Relaxed point defects in SrGeP2O8 (C2/c)

Each is one defect in a periodic cell, named by the atoms that it adds and removes. Nearby atoms may have rearranged, and its site needn't be the most stable one. Unless it was free, the lattice is the bulk crystal's, which may come from another functional.

V in place of one Sr atom (Ge10O80P20Sr9V, charge -1, atomic moments summing to 1.8 μB), loosely relaxed in r2SCAN:
120
Lattice="-8.1205 7.615 0.0129 4.7595 7.615 7.1341 3.3609 10.1534 -7.147" pbc="T T T"
O 0.835 12.636 -5.892
O -1.83 13.952 -5.572
Sr 2.515 8.816 -5.401
P 0.304 11.306 -5.331
V 2.466 13.92 -5.272
P -3.302 18.936 -5.349
P -3.284 13.959 -5.209
O -1.208 11.419 -5.046
O -1.145 16.434 -4.98
O 4.435 12.667 -4.643
O -3.567 12.667 -4.376
O -3.509 15.208 -4.304
O -3.501 17.766 -4.345
O 1.154 10.852 -4.171
O 1.16 17.174 -4.097
Ge -2.369 11.433 -3.616
Ge -2.337 16.487 -3.567
O 2.139 13.951 -3.045
O -1.36 20.318 -2.895
O -1.252 7.657 -2.771
O 2.223 8.561 -2.813
O -1.281 10.16 -2.773
O -5.949 11.338 -2.755
O -1.261 12.74 -2.796
O -1.196 15.255 -2.657
O -1.275 17.809 -2.738
O 4.568 13.965 -2.273
O -3.454 11.434 -2.1
O -3.439 16.507 -2.072
P -1.575 19.107 -1.954
P -1.506 8.913 -1.885
P -1.475 13.956 -1.855
P 3.099 13.98 -1.875
Sr 0.885 6.466 -1.814
P 3.214 8.825 -1.719
P -4.908 11.427 -1.669
Sr 0.71 11.403 -1.714
Sr 0.78 16.661 -1.713
P 3.244 19.132 -1.651
Sr 0.769 21.524 -1.723
O -3.042 19.088 -1.569
O 5.125 16.47 -1.549
O -2.954 8.904 -1.447
O -2.934 13.987 -1.436
O 2.845 10.171 -1.008
O 2.837 12.736 -0.963
O 2.858 15.238 -0.993
O -5.187 12.741 -0.875
O 2.912 17.796 -0.908
O -0.531 23.751 -0.869
O -5.181 7.637 -0.818
O -0.446 8.954 -0.819
O -0.446 13.849 -0.759
O -0.554 19.191 -0.841
O -0.465 3.796 -0.664
O 3.015 7.708 -0.659
O -5.124 10.216 -0.718
O 3.031 20.268 -0.631
Ge 3.97 11.424 -0.135
Ge 4.037 16.521 -0.081
Ge -4.041 13.953 0.039
Ge -4.015 3.897 0.077
Ge -4.03 8.843 0.051
O 0.517 0.948 0.641
O -3.036 17.694 0.648
O 0.531 6.717 0.717
O -2.906 7.502 0.726
O 5.101 12.675 0.718
O 5.183 17.811 0.691
O -2.943 12.601 0.753
O 5.119 15.193 0.753
O 0.415 16.527 0.782
O 0.435 21.611 0.838
O -2.888 10.09 0.932
O 0.365 11.402 0.889
O -2.877 15.178 0.939
O -2.362 5.164 1.406
O 2.89 11.398 1.351
O 2.92 16.476 1.379
O 2.958 6.294 1.488
O -5.166 8.826 1.502
P 4.891 13.924 1.622
P -3.227 11.4 1.704
P -3.177 16.526 1.666
P 1.477 6.4 1.834
Sr -0.794 8.832 1.821
Sr -0.828 13.819 1.791
Sr -0.917 19.015 1.81
P -2.996 6.462 1.896
P 1.478 11.379 1.907
P 1.474 16.482 1.853
O -4.728 11.374 1.957
O 3.5 8.858 2.129
O 3.445 13.924 2.086
O 1.051 5.021 2.469
O 5.947 13.88 2.693
O 1.25 15.205 2.709
O -2.128 16.728 2.724
O 1.259 17.734 2.746
O 1.3 10.104 2.765
O 1.284 12.62 2.818
O 1.327 7.505 2.919
O -2.283 11.53 2.864
Ge 2.243 3.8 3.364
Ge 2.451 8.87 3.644
Ge 2.397 13.943 3.6
O -4.772 12.761 4.119
O -1.181 14.139 4.27
O -1.119 9.174 4.398
O 3.599 10.198 4.39
O 3.591 12.718 4.449
O 3.588 7.62 4.505
O 1.278 13.973 5.046
O 1.352 8.916 5.108
P 3.226 6.254 5.18
P 3.321 11.436 5.319
Sr -2.414 16.591 5.286
P -0.207 14.005 5.411
O 1.843 11.421 5.626
O -0.527 12.729 6.221

V in place of one Sr atom (Ge10O80P20Sr9V, charge -3, atomic moments summing to 1.8 μB), loosely relaxed in r2SCAN:
120
Lattice="-8.1205 7.615 0.0129 4.7595 7.615 7.1341 3.3609 10.1534 -7.147" pbc="T T T"
O 0.95 12.636 -5.764
O -1.908 13.955 -5.551
P -3.47 18.862 -5.537
Sr 2.459 8.851 -5.436
P 0.313 11.317 -5.31
V 2.526 13.964 -5.305
O 3.888 12.509 -5.157
P -3.348 13.949 -5.223
O -1.197 11.493 -5.04
O -1.134 16.462 -5.009
O -3.625 15.275 -4.429
O -3.555 17.835 -4.353
O -3.619 12.732 -4.264
O 1.097 10.752 -4.151
O 1.086 17.316 -3.967
Ge -2.406 11.436 -3.65
Ge -2.402 16.508 -3.651
Ge -2.425 21.359 -3.638
O 2.291 13.972 -3.019
O -1.379 10.05 -2.931
O 2.16 8.547 -2.778
O -1.294 15.176 -2.813
O -1.317 17.728 -2.751
O -5.994 11.421 -2.729
O -1.284 12.652 -2.717
O -1.164 7.595 -2.583
O -1.031 20.2 -2.501
O -3.483 11.372 -2.129
O -3.483 16.485 -2.134
Sr 0.958 6.374 -1.855
P -1.518 8.938 -1.866
P -1.523 13.952 -1.901
O 4.639 13.989 -1.887
P 3.157 13.985 -1.766
P -1.496 18.932 -1.795
P 3.189 8.809 -1.718
Sr 0.702 11.336 -1.728
P -4.924 11.416 -1.664
P 3.235 19.173 -1.652
Sr 0.692 16.506 -1.631
O 5.101 16.488 -1.567
O -3.002 19.046 -1.535
O -2.964 8.874 -1.432
O -2.967 13.989 -1.445
O 2.842 10.151 -0.991
O 2.862 17.796 -0.978
O 2.76 12.7 -0.921
O 2.78 15.231 -0.881
O -5.118 7.627 -0.791
O -0.491 9.21 -0.809
O -5.159 10.18 -0.771
O -5.154 12.703 -0.828
O -0.453 13.975 -0.837
O -0.588 23.747 -0.805
O 3.033 7.683 -0.669
O -0.575 3.821 -0.616
O -0.611 18.653 -0.597
O 3.059 20.254 -0.589
Ge 3.961 11.443 -0.145
Ge 4 16.555 -0.119
Ge -3.978 4.016 0.078
Ge -4.038 8.867 0.088
Ge -4.04 13.941 0.083
O -7.528 8.098 0.428
O 0.568 6.973 0.567
O -2.81 12.668 0.712
O 5.087 12.717 0.712
O -3.069 17.706 0.658
O 5.142 17.885 0.651
O -2.871 7.561 0.809
O -2.82 10.119 0.834
O 5.111 15.253 0.774
O 0.372 21.462 0.823
O 0.44 11.466 0.873
O -2.881 15.195 0.942
O 0.44 16.215 0.862
O 2.946 11.42 1.391
O 2.933 16.548 1.388
O 2.881 6.277 1.468
O -5.303 8.928 1.453
O -2.19 5.269 1.623
P -3.084 11.435 1.648
P 4.902 13.969 1.61
P 1.369 6.444 1.735
Sr -0.724 13.92 1.721
P -3.188 16.544 1.666
Sr -0.78 8.945 1.853
P 1.523 11.426 1.921
P 1.505 16.463 1.892
Sr -0.97 19.115 1.852
P -2.965 6.534 1.996
O -4.524 11.437 1.979
O 3.497 8.848 2.142
O 3.478 13.993 2.134
O 0.75 5.13 2.24
O 1.191 17.822 2.591
O -2.043 11.52 2.737
O 5.982 13.897 2.66
O -2.122 16.756 2.705
O 1.337 10.157 2.78
O 1.328 12.695 2.796
O 1.282 7.531 2.873
O 1.401 15.329 2.933
Ge 2.44 8.839 3.653
Ge 2.471 13.94 3.679
O -4.701 12.72 4.183
O -1.077 14.32 4.186
O -1.077 9.298 4.372
O 3.667 10.133 4.419
O 3.666 12.663 4.401
O 3.577 7.579 4.491
O 1.347 8.888 5.107
O 1.321 13.938 5.092
P 3.216 6.216 5.198
Sr -2.381 16.467 5.214
Sr -2.509 11.422 5.35
P 3.296 11.395 5.288
O 1.815 11.385 5.428
P -0.181 14.048 5.375
O -0.628 12.778 6.087

V in place of one Sr atom (Ge10O80P20Sr9V, charge -2, atomic moments summing to 2.7 μB), loosely relaxed in r2SCAN:
120
Lattice="-8.1205 7.615 0.0129 4.7595 7.615 7.1341 3.3609 10.1534 -7.147" pbc="T T T"
Ge -0.577 13.984 -6.976
O 0.6 12.695 -6.134
P -3.474 18.794 -5.59
Sr 2.552 8.749 -5.483
O -1.703 13.975 -5.541
P 0.217 11.348 -5.402
O 3.892 12.433 -5.272
P -3.206 13.99 -5.274
O -1.282 11.428 -5.112
O -1.255 16.506 -5.048
O -3.548 12.673 -4.504
O -3.56 17.809 -4.364
O -3.474 15.194 -4.329
O 1.186 16.842 -4.267
O 1.133 11.139 -4.246
Ge -2.399 11.451 -3.644
Ge -2.378 16.583 -3.586
Ge -2.501 21.316 -3.644
O -1.311 12.783 -2.85
O 2.216 8.732 -2.805
O -1.271 10.217 -2.815
O -6.012 11.35 -2.807
O -1.252 17.874 -2.831
O -1.196 7.709 -2.737
O 2.069 13.863 -2.71
O -1.234 15.296 -2.72
O -0.94 20.316 -2.353
O -3.512 11.486 -2.174
O -3.435 16.569 -2.083
P -1.493 8.993 -1.889
P -1.533 14.005 -1.91
O 4.551 14.045 -1.908
Sr 0.941 6.646 -1.84
Sr 0.806 11.596 -1.773
P -1.408 19.004 -1.755
P 3.223 8.92 -1.706
P -4.964 11.467 -1.732
Sr 0.781 16.581 -1.726
P 3.102 13.986 -1.612
P 3.19 19.142 -1.629
O -2.954 8.955 -1.497
O -2.991 14.046 -1.498
O 5.045 16.53 -1.536
O -2.911 19.088 -1.434
O -5.139 7.706 -0.993
O -5.234 12.786 -0.958
O 2.898 10.241 -0.948
O -0.638 23.69 -0.867
O -0.458 9.09 -0.81
O -5.158 10.262 -0.781
O -0.507 13.898 -0.81
O 2.756 15.285 -0.784
O 2.882 17.853 -0.808
O 3.023 7.758 -0.699
O 3.028 20.362 -0.678
O -0.456 3.647 -0.609
O 2.863 12.758 -0.645
O -0.52 18.596 -0.598
Ge -4.074 8.915 -0.001
Ge 4.056 11.441 -0.03
Ge -4.076 13.947 0.016
Ge 4.001 16.502 -0.048
O -7.496 7.942 0.393
O 0.508 6.935 0.601
O -2.888 12.613 0.604
O -2.968 7.538 0.697
O -3.006 17.642 0.743
O 5.175 17.792 0.727
O 0.614 21.7 0.699
O -2.84 10.076 0.823
O 5.125 15.179 0.76
O 0.459 16.348 0.846
O 0.53 11.54 0.867
O 5.23 12.64 0.877
O -2.902 15.125 0.947
O -2.74 5.053 1.075
O 2.853 6.269 1.4
O -5.311 8.866 1.368
V -0.833 3.769 1.548
O 3.021 11.333 1.502
O 2.97 16.48 1.493
P -3.133 11.417 1.592
P 1.354 6.39 1.737
P 4.98 13.946 1.681
P -3.185 16.448 1.713
P -3.134 6.419 1.76
Sr -0.825 8.824 1.809
Sr -0.759 13.768 1.751
Sr -0.89 18.836 1.826
P 1.572 11.386 1.944
P 1.51 16.421 1.913
O -4.558 11.404 1.96
O 0.772 5.07 2.227
O 3.495 8.794 2.171
O 3.544 13.896 2.182
O 1.272 10.073 2.722
O -2.057 11.543 2.651
O 6.052 14.032 2.733
O 1.31 15.17 2.816
O -2.131 16.573 2.786
O 1.24 17.704 2.757
O 1.268 7.466 2.896
O 1.394 12.576 2.93
Ge 2.377 8.804 3.63
Ge 2.482 13.942 3.666
O -4.827 12.807 4.085
O -1.183 9.111 4.419
O 3.509 10.231 4.39
O -1.06 13.758 4.374
O 3.526 7.641 4.556
O 3.652 12.728 4.597
O 1.292 8.954 5.1
O 1.408 13.961 5.13
P 3.142 6.228 5.172
Sr -2.455 11.66 5.266
Sr -2.485 16.6 5.3
P 3.328 11.413 5.375
P -0.067 13.954 5.495
O 1.871 11.465 5.803
O -0.264 12.819 6.533

V in place of one Sr atom (Ge10O80P20Sr9V, atomic moments summing to 2.7 μB), loosely relaxed in r2SCAN:
120
Lattice="-8.1205 7.615 0.0129 4.7595 7.615 7.1341 3.3609 10.1534 -7.147" pbc="T T T"
O 0.463 12.548 -6.455
V 2.479 13.001 -5.805
O -1.75 13.881 -5.638
Sr 2.554 8.592 -5.386
P 0.237 11.361 -5.448
P -3.334 18.966 -5.306
P -3.217 13.917 -5.249
O -1.197 11.365 -4.991
O -1.291 16.435 -5.036
O -3.519 12.581 -4.506
O 4.48 12.636 -4.497
O -3.573 17.694 -4.458
O 1.346 11.557 -4.431
O -3.433 15.095 -4.256
O 1.166 16.739 -4.342
Ge -2.364 11.429 -3.55
Ge -2.362 16.499 -3.553
O -1.303 12.832 -2.857
O -1.298 17.892 -2.851
O -1.293 7.757 -2.848
O 2.169 8.792 -2.799
O -5.96 11.309 -2.804
O -1.324 20.402 -2.783
O 1.994 13.849 -2.672
O -1.194 10.266 -2.632
O -1.198 15.333 -2.613
O 4.542 14.012 -2.208
O -3.485 11.504 -2.1
O -3.471 16.586 -2.099
P -1.504 8.946 -1.862
P -1.514 14.007 -1.858
P -1.531 19.122 -1.929
Sr 0.86 6.665 -1.771
Sr 0.845 11.715 -1.76
Sr 0.879 16.737 -1.827
P 3.188 8.947 -1.702
P -4.949 11.471 -1.699
P 3.111 14.005 -1.693
P 3.218 19.1 -1.659
O -2.97 8.976 -1.472
O -2.984 14.042 -1.476
O 5.157 16.562 -1.475
O -2.976 19.125 -1.47
O -5.245 7.72 -0.955
O 2.887 10.275 -0.944
O -5.255 12.799 -0.944
O 2.887 15.347 -0.924
O -0.471 19.084 -0.856
O 2.928 20.419 -0.883
O -0.49 8.821 -0.764
O -0.486 23.897 -0.821
O -0.513 3.618 -0.666
O 2.992 7.773 -0.702
O -5.154 10.285 -0.711
O -0.522 13.839 -0.742
O 3.011 17.914 -0.674
O 3.002 12.848 -0.648
Ge -4.028 3.849 0.04
Ge -4.078 8.882 -0.01
Ge 4.067 11.433 -0.002
Ge -4.074 13.965 -0.001
Ge 4.07 16.484 -0.008
O 0.359 1.216 0.725
O 0.512 6.626 0.744
O -3.022 7.471 0.661
O -3.013 12.545 0.678
O 5.139 15.074 0.682
O -2.975 17.628 0.677
O 0.498 11.551 0.827
O 0.525 16.632 0.778
O 0.529 21.681 0.785
O 5.259 12.575 0.947
O -2.882 15.121 0.93
O 5.27 17.648 0.933
O -2.854 4.975 0.991
O -2.933 10.036 0.952
O -5.247 8.806 1.42
O 2.957 6.298 1.453
O 2.986 11.34 1.479
O 3.003 16.428 1.484
P -3.178 6.321 1.706
P -3.249 11.38 1.683
P 4.968 13.909 1.698
P -3.159 16.455 1.681
Sr -0.802 18.79 1.748
Sr -0.843 8.643 1.803
Sr -0.849 13.682 1.799
P 1.486 6.355 1.852
P 1.533 11.383 1.909
P 1.535 16.457 1.881
O -4.725 11.357 2.036
O 3.518 8.825 2.133
O 3.521 13.867 2.154
O 1.139 5.032 2.567
O 1.232 15.126 2.635
O 1.232 10.058 2.668
O -2.107 16.605 2.75
O -2.248 11.534 2.796
O 6.008 14.083 2.772
O 1.326 7.5 2.904
O 1.352 12.554 2.918
O 1.34 17.639 2.876
Ge 2.254 3.85 3.461
Ge 2.4 8.88 3.591
Ge 2.408 13.96 3.602
O -4.731 12.816 4.213
O 3.485 10.296 4.305
O -1.17 8.823 4.394
O -1.187 13.823 4.352
O 3.573 7.703 4.522
O 3.604 12.794 4.601
O 1.318 8.969 5.073
O 1.292 14.035 5.05
P 3.249 6.348 5.232
P 3.274 11.454 5.321
Sr -2.466 16.712 5.259
Sr -2.569 11.584 5.352
P -0.174 13.992 5.451
O 1.806 11.506 5.697
O -0.367 12.833 6.467

V in place of one Sr atom (Ge10O80P20Sr9V, charge +2, atomic moments summing to 0.9 μB), loosely relaxed in r2SCAN:
120
Lattice="-8.1205 7.615 0.0129 4.7595 7.615 7.1341 3.3609 10.1534 -7.147" pbc="T T T"
O 0.525 12.559 -6.532
V 2.573 12.751 -5.948
P 0.299 11.352 -5.562
O -1.717 13.877 -5.63
Sr 2.536 8.441 -5.373
P -3.404 18.916 -5.403
P -3.189 13.89 -5.243
O -1.336 16.462 -5.067
O -1.011 11.402 -4.886
O 4.163 12.638 -4.787
O 1.619 11.642 -4.736
O -3.457 12.556 -4.496
O -3.666 17.69 -4.545
O -3.431 15.078 -4.268
O 1.126 16.719 -4.331
Ge -2.37 16.477 -3.564
Ge -2.334 11.433 -3.504
O -1.351 17.902 -2.895
O -1.406 20.396 -2.877
O -1.277 7.76 -2.804
O 2.134 8.824 -2.818
O -5.94 11.28 -2.837
O -1.284 12.831 -2.814
O 1.948 13.746 -2.668
O -1.173 10.271 -2.607
O -1.207 15.34 -2.613
O 4.495 13.959 -2.282
O -3.507 16.62 -2.151
O -3.48 11.505 -2.08
P -1.585 19.137 -1.982
Sr 0.883 6.726 -1.774
P -1.498 8.961 -1.828
P -1.528 14.023 -1.842
Sr 0.853 16.769 -1.827
Sr 0.775 21.622 -1.775
P 3.16 8.975 -1.725
P -4.954 11.469 -1.714
P 3.075 13.967 -1.718
P 3.245 19.08 -1.634
O -2.969 8.99 -1.463
Sr 0.76 11.717 -1.545
O -3.008 14.054 -1.501
O 5.176 16.518 -1.47
O -3.013 19.14 -1.489
O 2.859 10.295 -0.954
O -5.281 12.798 -0.964
O 2.869 15.338 -0.991
O -5.226 7.707 -0.873
O -0.494 19.142 -0.938
O 2.944 20.39 -0.843
O -0.467 23.865 -0.768
O 2.98 7.795 -0.728
O -0.489 8.86 -0.724
O -5.173 10.276 -0.729
O -0.556 13.87 -0.705
O 3.004 12.871 -0.61
O 3.035 17.897 -0.645
O -0.689 3.559 -0.365
Ge -4.074 3.904 0.015
Ge -4.068 8.916 0
Ge 4.05 11.431 -0.004
Ge -4.099 13.97 -0.029
Ge 4.055 16.425 -0.033
O 0.288 1.164 0.549
O -2.996 17.619 0.622
O -3.028 7.528 0.704
O -3.047 12.556 0.672
O 5.113 15.027 0.68
O 0.489 6.656 0.761
O 0.577 16.662 0.772
O 0.551 21.611 0.793
O -2.901 5.026 0.931
O -2.91 15.116 0.894
O 5.317 17.625 0.897
O -2.969 10.062 0.986
O 0.468 11.546 0.957
O 5.251 12.543 0.962
O 2.945 6.332 1.438
O -5.325 8.865 1.399
O 2.98 11.336 1.489
O 3.048 16.413 1.489
P -3.13 16.457 1.633
P -3.209 6.345 1.702
P -3.297 11.415 1.693
P 4.969 13.87 1.715
Sr -0.762 18.812 1.702
Sr -0.85 8.67 1.837
Sr -0.872 13.723 1.816
P 1.481 6.391 1.85
P 1.575 16.472 1.881
O -4.795 11.387 2.015
P 1.555 11.392 1.992
O 3.599 8.862 2.227
O 3.545 13.826 2.236
O 1.128 5.063 2.578
O 1.253 15.149 2.647
O -1.988 16.591 2.613
O 1.291 10.078 2.778
O -2.323 11.583 2.827
O 6.035 14.054 2.762
O 1.347 7.521 2.919
O 1.411 17.656 2.874
O 1.398 12.566 3.001
Ge 2.297 3.995 3.496
Ge 2.433 8.858 3.642
Ge 2.401 14.009 3.636
O -4.671 12.838 4.24
O -1.183 13.99 4.339
O -1.139 8.818 4.416
O 3.586 10.258 4.494
O 3.608 7.699 4.578
O 3.682 12.768 4.784
Sr -2.279 16.555 5.01
O 1.355 8.941 5.124
O 1.303 14.045 5.094
P 3.283 6.35 5.287
P 3.245 11.444 5.4
P -0.176 14.024 5.455
O 1.771 11.496 5.681
O -0.434 12.809 6.389

V in place of one Sr atom (Ge10O80P20Sr9V, charge +4, atomic moments summing to 0.9 μB), loosely relaxed in r2SCAN:
120
Lattice="-8.1205 7.615 0.0129 4.7595 7.615 7.1341 3.3609 10.1534 -7.147" pbc="T T T"
Ge -0.652 14.082 -6.999
O 3.394 11.383 -6.146
O 0.636 12.613 -6.122
O -1.689 13.925 -5.53
Sr 2.528 8.474 -5.41
P 0.244 11.269 -5.412
P -3.424 18.929 -5.257
V 2.462 12.843 -5.223
P -3.18 13.928 -5.213
O -1.168 11.329 -4.963
O -1.335 16.536 -5.029
O 4.36 12.669 -4.534
O 1.429 11.402 -4.378
O -3.486 12.624 -4.437
O -3.6 17.703 -4.385
O -3.447 15.127 -4.267
O 1.131 16.867 -4.304
O 2.364 13.784 -3.552
Ge -2.374 11.438 -3.532
Ge -2.35 16.458 -3.52
O -1.37 20.32 -3.016
O -1.347 7.684 -2.895
O 2.211 8.679 -2.894
O -5.9 11.366 -2.886
O -1.242 12.757 -2.807
O -1.31 17.854 -2.813
O -1.239 10.184 -2.716
O -1.153 15.279 -2.631
O 4.61 13.974 -2.307
O -3.455 11.47 -2.061
P 3.11 13.952 -2.11
O -3.453 16.545 -2.075
P -1.601 19.153 -2.023
Sr 0.918 6.673 -1.864
P -1.557 8.892 -1.916
P 3.187 8.884 -1.77
P -1.474 13.967 -1.849
Sr 0.799 16.906 -1.833
Sr 0.839 21.539 -1.791
O -0.608 4.897 -1.745
P -4.943 11.475 -1.734
O -3.067 19.136 -1.634
P 3.316 19.139 -1.609
O -3.019 8.909 -1.535
O -2.953 14.023 -1.491
O 5.166 16.489 -1.545
Sr 0.552 11.39 -1.36
O 2.724 15.266 -1.411
P -1.279 3.702 -1.198
O 2.753 12.758 -1.21
O 2.809 10.213 -1.051
O -5.192 7.63 -0.929
O -5.245 12.769 -0.918
O -0.563 19.27 -0.935
O -0.517 8.819 -0.832
O -5.211 10.229 -0.826
O 2.977 17.84 -0.803
O 2.965 7.747 -0.736
O -0.495 13.785 -0.714
O -0.495 23.824 -0.75
O 3.078 20.328 -0.647
Ge 3.953 11.411 -0.199
Ge 4.003 16.452 -0.152
Ge -4.116 8.898 -0.059
Ge -4.074 13.987 -0.037
O -0.713 3.576 0.38
O 4.972 15.083 0.617
O 0.442 16.854 0.638
O -3.06 17.699 0.569
O -3.043 7.576 0.707
O -3.007 12.598 0.678
O 5.048 12.622 0.705
O 0.559 6.742 0.813
O 0.6 21.62 0.785
O -3.006 10.087 0.862
O -2.939 15.2 0.887
O 5.242 17.649 0.864
O -2.887 5.096 1.044
O 0.291 11.12 1.139
O 2.789 11.441 1.215
O -5.437 8.851 1.283
O 2.87 16.338 1.281
O 3.025 6.408 1.479
P -3.305 11.408 1.628
P 4.86 13.877 1.586
P -3.075 16.562 1.608
P -3.215 6.43 1.746
P 1.429 16.603 1.727
Sr -0.84 19.042 1.666
Sr -0.87 8.8 1.828
Sr -0.988 13.738 1.8
P 1.574 6.508 1.904
O -4.813 11.413 1.899
P 1.506 11.377 2.005
O 3.483 13.775 2.226
O 3.76 9.077 2.413
O 1.042 15.286 2.509
O -1.847 16.687 2.48
O 6 13.959 2.561
O 1.21 5.214 2.67
O 1.242 12.733 2.72
O -2.355 11.504 2.785
O 1.343 17.724 2.775
O 1.429 7.717 2.879
O 1.594 10.328 3.121
Ge 2.352 3.937 3.412
Ge 2.182 14.194 3.397
Ge 2.577 8.925 3.806
O -4.616 12.741 4.255
O -1.185 13.887 4.327
O -1.043 9.081 4.417
O 3.665 7.589 4.517
Sr -2.162 16.493 4.872
O 1.322 13.933 4.972
O 3.788 10.047 5.125
O 1.439 8.909 5.229
P 3.295 6.275 5.266
P -0.149 13.938 5.419
O 1.967 11.451 5.959
O -0.356 12.745 6.378

V in place of one Sr atom (Ge10O80P20Sr9V, charge +3), loosely relaxed in HSE06:
120
Lattice="-8.1205 7.615 0.0129 4.7595 7.615 7.1341 3.3609 10.1534 -7.147" pbc="T T T"
Ge -0.644 14.105 -7.009
O 3.366 11.371 -6.14
O 0.648 12.604 -6.106
O -1.688 13.924 -5.554
Sr 2.529 8.46 -5.402
P 0.266 11.266 -5.402
P -3.448 18.916 -5.262
V 2.468 12.821 -5.207
P -3.17 13.926 -5.224
O -1.333 16.539 -5.009
O -1.135 11.332 -4.93
O -3.468 12.617 -4.463
O 4.342 12.641 -4.531
O 1.449 11.381 -4.371
O -3.602 17.684 -4.4
O -3.43 15.113 -4.268
O 1.12 16.893 -4.315
O 2.376 13.771 -3.566
Ge -2.372 11.444 -3.534
Ge -2.348 16.455 -3.514
O -1.39 20.327 -3.008
O -1.372 7.697 -2.912
O 2.207 8.664 -2.888
O -5.892 11.353 -2.898
O -1.256 12.766 -2.793
O -1.321 17.857 -2.797
O -1.25 10.194 -2.703
O -1.156 15.282 -2.604
O 4.601 13.967 -2.314
O -3.464 11.478 -2.085
P 3.105 13.949 -2.128
O -3.464 16.55 -2.092
P -1.605 19.163 -2.021
P -1.572 8.895 -1.926
Sr 0.82 16.921 -1.863
Sr 0.892 6.699 -1.766
P 3.184 8.878 -1.774
P -1.476 13.969 -1.831
Sr 0.833 21.535 -1.8
O -0.573 4.901 -1.66
P -4.946 11.481 -1.747
O -3.064 19.134 -1.617
P 3.329 19.152 -1.615
O -3.023 8.917 -1.531
O -2.943 14.03 -1.459
O 5.184 16.488 -1.534
O 2.714 15.263 -1.44
Sr 0.544 11.391 -1.346
P -1.253 3.702 -1.157
O 2.744 12.756 -1.231
O 2.807 10.21 -1.063
O -5.195 7.642 -0.967
O -0.531 8.814 -0.851
O -5.24 12.777 -0.945
O -0.568 19.287 -0.936
O -5.198 10.243 -0.83
O 2.997 17.844 -0.824
O 2.984 7.753 -0.737
O -0.496 13.772 -0.704
O 3.097 20.335 -0.652
O -0.496 23.826 -0.721
Ge 3.95 11.401 -0.204
Ge 4.017 16.463 -0.158
Ge -4.125 8.905 -0.061
Ge -4.084 13.978 -0.026
O -0.717 3.581 0.455
O 4.957 15.076 0.61
O 0.452 16.875 0.613
O -3.077 17.69 0.572
O -3.08 7.571 0.691
O -3.025 12.584 0.682
O 5.033 12.618 0.705
O 0.549 6.765 0.809
O 0.608 21.626 0.782
O -3.018 10.076 0.883
O -2.945 15.193 0.904
O 5.238 17.642 0.878
O -2.905 5.108 1.053
O 0.302 11.094 1.144
O -5.482 8.84 1.244
O 2.785 11.448 1.197
O 2.865 16.346 1.249
O 3.002 6.406 1.463
P -3.31 11.399 1.638
P 4.857 13.873 1.577
P -3.074 16.557 1.611
P -3.221 6.441 1.743
P 1.431 16.611 1.7
Sr -0.848 19.039 1.669
Sr -0.85 8.734 1.798
Sr -1.014 13.699 1.805
P 1.544 6.502 1.887
O -4.809 11.401 1.925
P 1.515 11.368 2.007
O 3.489 13.782 2.232
O 3.779 9.069 2.436
O 6.003 13.957 2.539
O 1.044 15.29 2.468
O -1.841 16.701 2.466
O 1.221 5.205 2.663
O 1.248 12.733 2.697
O 1.361 17.723 2.749
O -2.36 11.513 2.787
O 1.43 7.701 2.886
O 1.635 10.337 3.126
Ge 2.356 3.984 3.426
Ge 2.17 14.204 3.372
Ge 2.554 8.871 3.781
O -4.597 12.747 4.285
O -1.188 13.881 4.312
O -1.034 9.095 4.42
O 3.674 7.598 4.547
O 1.308 13.939 4.936
Sr -2.157 16.534 4.858
O 1.447 8.925 5.218
O 3.825 10.047 5.205
P 3.314 6.283 5.287
P -0.156 13.947 5.398
O 1.998 11.459 5.987
O -0.347 12.754 6.357
